Relaxed point defects in Ti4MoC4 (I4/m)

Each is one defect in a periodic cell, named by the atoms that it adds and removes. Nearby atoms may have rearranged, and its site needn't be the most stable one. Unless it was free, the lattice is the bulk crystal's, which may come from another functional.

Cd in place of one Ti atom (C32CdMo8Ti31), relaxed in r2SCAN:
72
Lattice="-6.8032 6.8032 0 -6.8032 -6.8032 0 6.8032 0 8.6843" pbc="T T T"
Mo -6.783 -6.748 0.001
C -7.528 -4.807 0.001
Cd -5.243 -4.006 0.001
Ti -8.055 -2.658 0.001
C -6.171 -1.878 0.001
Ti -10.936 -1.336 0.001
Ti -4.163 -1.234 0.001
C -8.826 -0.681 0.001
C -2.024 -0.661 0.001
Mo -6.822 0.045 0.001
C -11.532 0.548 0.001
C -4.78 0.694 0.001
Ti -9.473 1.245 0.001
Ti -2.672 1.303 0.001
C -7.489 2.055 0.001
Ti -5.521 2.674 0.001
Ti -8.099 4.159 0.001
C -6.144 4.781 0.001
Ti -4.689 -6.069 2.176
Mo -3.41 -3.405 2.246
C -8.162 -2.742 2.165
C -1.375 -2.727 2.168
Ti -6.056 -2.115 2.2
C -4.073 -1.373 2.161
Ti -8.918 -0.755 2.178
Ti -2.115 -0.74 2.169
Ti -4.687 0.746 2.17
C -9.55 1.373 2.164
C -2.73 1.376 2.174
Ti -7.556 2.117 2.158
Ti -0.724 2.108 2.157
C -5.43 2.737 2.159
Mo -3.398 3.394 2.19
Ti -6.067 4.689 2.165
C -4.064 5.413 2.177
C -5.387 -4.05 2.305
Ti -2.656 -5.522 4.345
Ti -1.291 -2.666 4.338
C 0.663 -2.024 4.335
Ti -4.142 -1.286 4.344
C -8.83 -0.671 4.342
C -2.027 -0.671 4.345
Mo -6.81 -0.008 4.342
Mo -0.007 -0.008 4.345
C -4.777 0.656 4.334
Ti -2.656 1.281 4.342
C -7.471 2.013 4.335
Ti -5.528 2.65 4.296
Ti -1.291 4.137 4.349
Ti -4.142 5.517 4.343
Ti -5.528 -4.153 4.391
C -6.14 -2.024 4.352
C 2.027 0.656 4.353
C -0.668 2.013 4.352
C -5.387 2.753 6.382
Mo -3.41 3.398 6.44
C -2.73 -5.427 6.512
Ti -0.724 -4.695 6.53
Mo -3.398 -3.409 6.497
C -1.358 -2.742 6.522
Ti -6.067 -2.114 6.522
Ti 0.747 -2.115 6.487
C -4.064 -1.39 6.51
C 2.73 -1.373 6.525
Ti -2.115 -0.755 6.509
Ti -4.689 0.734 6.511
Ti 2.116 0.746 6.516
C -2.747 1.373 6.523
Ti -0.753 2.117 6.529
C 1.374 2.737 6.527
C -1.375 4.076 6.519
Ti -2.115 6.063 6.517

Cd in place of one Mo atom (C32CdMo7Ti32), relaxed in r2SCAN:
72
Lattice="-6.8032 6.8032 0 -6.8032 -6.8032 0 6.8032 0 8.6843" pbc="T T T"
C -7.526 -4.651 0
Ti -5.538 -4.137 0
Ti -8.107 -2.631 0
C -6.149 -2.019 0
Ti -10.94 -1.265 0
Ti -4.172 -1.304 0
C -8.823 -0.654 0
C -2.152 -0.723 0
Mo -6.803 0 0
Cd 0 0 0
C -11.454 0.723 0
C -4.784 0.654 0
Ti -9.434 1.304 0
Ti -2.667 1.265 0
C -7.457 2.019 0
Ti -5.499 2.631 0
Ti -8.068 4.137 0
C -6.081 4.651 0
Ti -4.655 -6.049 2.156
C -5.436 -4.077 2.154
Mo -3.402 -3.402 2.206
C -8.188 -2.721 2.171
C -1.367 -2.726 2.154
Ti -6.063 -2.11 2.18
C -4.082 -1.385 2.171
Ti -2.148 -0.754 2.156
Ti -8.913 -0.741 2.18
Ti -4.693 0.741 2.18
C -9.524 1.385 2.171
C -2.726 1.367 2.154
Ti -7.544 2.11 2.18
Ti -0.754 2.148 2.156
C -5.418 2.721 2.171
Mo -3.402 3.402 2.206
Ti -6.049 4.655 2.156
C -4.077 5.436 2.154
Ti -2.658 -5.518 4.347
Ti -5.518 -4.145 4.337
Ti -1.285 -2.658 4.337
C -6.137 -2.026 4.345
C 0.666 -2.026 4.34
Ti -4.145 -1.285 4.347
C -8.829 -0.666 4.345
C -2.026 -0.666 4.34
Mo 0 0 4.319
C -4.778 0.666 4.345
C 2.026 0.666 4.34
Ti -2.658 1.285 4.337
C -7.469 2.026 4.345
C -0.666 2.026 4.34
Ti -5.518 2.658 4.347
Ti -1.285 4.145 4.347
Ti -4.145 5.518 4.337
Mo -6.803 0 4.365
C -2.726 -5.436 6.531
Ti -0.754 -4.655 6.528
Mo -3.402 -3.402 6.478
C -1.385 -2.721 6.513
Ti -6.049 -2.148 6.528
Ti 0.741 -2.11 6.504
C -4.077 -1.367 6.531
C 2.721 -1.385 6.513
Ti -2.11 -0.741 6.504
Ti 2.11 0.741 6.504
Ti -4.655 0.754 6.528
C -2.721 1.385 6.513
Ti -0.741 2.11 6.504
C -5.436 2.726 6.531
C 1.385 2.721 6.513
Mo -3.402 3.402 6.478
C -1.367 4.077 6.531
Ti -2.148 6.049 6.528

Cd in place of one C atom (C31CdMo8Ti32), relaxed in r2SCAN:
72
Lattice="-6.8032 6.8032 0 -6.8032 -6.8032 0 6.8032 0 8.6843" pbc="T T T"
C -7.485 -4.774 0
Ti -5.426 -4.353 0
Ti -8.877 -2.96 0
Cd -6.608 -2.143 0
Ti -10.946 -1.283 0
Ti -4.026 -1.237 0
C -8.793 -0.691 0
C -2.045 -0.68 0
Mo -6.838 0.352 0
C -11.569 0.63 0
C -4.785 0.685 0
Ti -9.491 1.289 0
Ti -2.666 1.261 0
C -7.485 2.154 0
Ti -5.414 2.76 0
Ti -8.078 4.165 0
C -6.121 4.787 0
Mo -6.825 6.772 0
Ti -4.657 -6.089 2.194
C -5.417 -4.073 2.177
Mo -3.408 -3.402 2.152
C -8.144 -2.731 2.176
C -1.366 -2.72 2.172
C -4.068 -1.372 2.174
Ti -8.875 -0.736 2.154
Ti -2.096 -0.731 2.176
Ti -4.686 0.735 2.176
C -9.522 1.378 2.17
C -2.725 1.362 2.193
Ti -7.535 2.14 2.181
Ti -0.718 2.122 2.171
C -5.413 2.744 2.172
Mo -3.387 3.391 2.196
Ti -6.045 4.704 2.164
C -4.056 5.443 2.18
Ti -6.005 -2.106 2.429
Ti -2.643 -5.517 4.338
Ti -1.287 -2.665 4.313
C 0.695 -2.047 4.266
C -8.808 -0.665 4.337
C -2.004 -0.665 4.347
Mo 0.013 0.008 4.324
C -4.753 0.669 4.346
C 2.05 0.669 4.339
Ti -2.643 1.286 4.346
C -7.453 2.026 4.334
Ti -5.495 2.641 4.314
Ti -4.091 5.526 4.315
Ti -5.495 -4.162 4.371
C -6.108 -2.047 4.419
Ti -4.091 -1.278 4.369
Mo -6.79 0.008 4.361
C -0.65 2.026 4.351
Ti -1.287 4.138 4.371
Ti 0.798 -2.106 6.255
C -2.725 -5.441 6.491
Ti -0.718 -4.682 6.514
Mo -3.387 -3.412 6.488
C -1.341 -2.731 6.509
Ti -6.045 -2.099 6.521
C -4.056 -1.36 6.505
C 2.735 -1.372 6.51
Ti -2.072 -0.736 6.53
Ti -4.657 0.714 6.49
Ti 2.117 0.735 6.508
C -2.718 1.378 6.514
Ti -0.732 2.14 6.503
C -5.417 2.73 6.507
C 1.39 2.744 6.513
Mo -3.408 3.401 6.532
C -1.366 4.083 6.512
Ti -2.096 6.072 6.508
